Relaxed crystal structures

KLi6BiO6 (R-3m), relaxed in PBE:
{"group": "R-3m", "cell": {"a": 8.513, "c": 7.374}, "sites": [["K", "3a", 0, 0, 0], ["Li", "18g", 0.3442, 0, 0.5], ["Bi", "3b", 0, 0, 0.5], ["O", "18h", 0.1242, 0.8758, 0.6556]]}

Li6TeO6 (R-3), relaxed in PBE:
{"group": "R-3", "cell": {"a": 8.12, "c": 7.208}, "sites": [["Te", "3b", 0, 0, 0.5], ["Li", "18f", 0.3749, 0.0463, 0.5016], ["O", "18f", 0.1379, 0.9057, 0.6501]]}

Li5AuO4 (C2/m), relaxed in PBE:
{"group": "C2/m", "cell": {"a": 4.747, "b": 9.538, "c": 4.744, "beta": 102.73}, "sites": [["Au", "2a", 0, 0, 0], ["Li", "2d", 0, 0.5, 0.5], ["Li", "4g", 0, 0.291, 0], ["Li", "4h", 0, 0.2181, 0.5], ["O", "8j", 0.2442, 0.1473, 0.2497]]}

Li6BaNiO6 (R-3m), relaxed in PBE:
{"group": "R-3m", "cell": {"a": 8.242, "c": 6.888}, "sites": [["Ba", "3a", 0, 0, 0], ["Li", "18g", 0.3247, 0, 0.5], ["Ni", "3b", 0, 0, 0.5], ["O", "18h", 0.1139, 0.8861, 0.6652]]}

Li6SrNiO6 (R-3m), relaxed in PBE:
{"group": "R-3m", "cell": {"a": 8.204, "c": 6.704}, "sites": [["Sr", "3a", 0, 0, 0], ["Li", "18g", 0.3239, 0, 0.5], ["Ni", "3b", 0, 0, 0.5], ["O", "18h", 0.1124, 0.8876, 0.6714]]}

KLi6SbO6 (R-3m), relaxed in PBE:
{"group": "R-3m", "cell": {"a": 8.341, "c": 7.225}, "sites": [["K", "3a", 0, 0, 0], ["Li", "18g", 0.3427, 0, 0.5], ["Sb", "3b", 0, 0, 0.5], ["O", "18h", 0.1186, 0.8814, 0.655]]}

Li4OsO6 (C2/m), relaxed in PBE:
{"group": "C2/m", "cell": {"a": 5.351, "b": 8.455, "c": 5.222, "beta": 113.99}, "sites": [["Os", "2a", 0, 0, 0], ["Li", "4g", 0, 0.3411, 0], ["Li", "4h", 0, 0.1828, 0.5], ["O", "4i", 0.7897, 0, 0.2115], ["O", "8j", 0.2223, 0.1574, 0.2301]]}
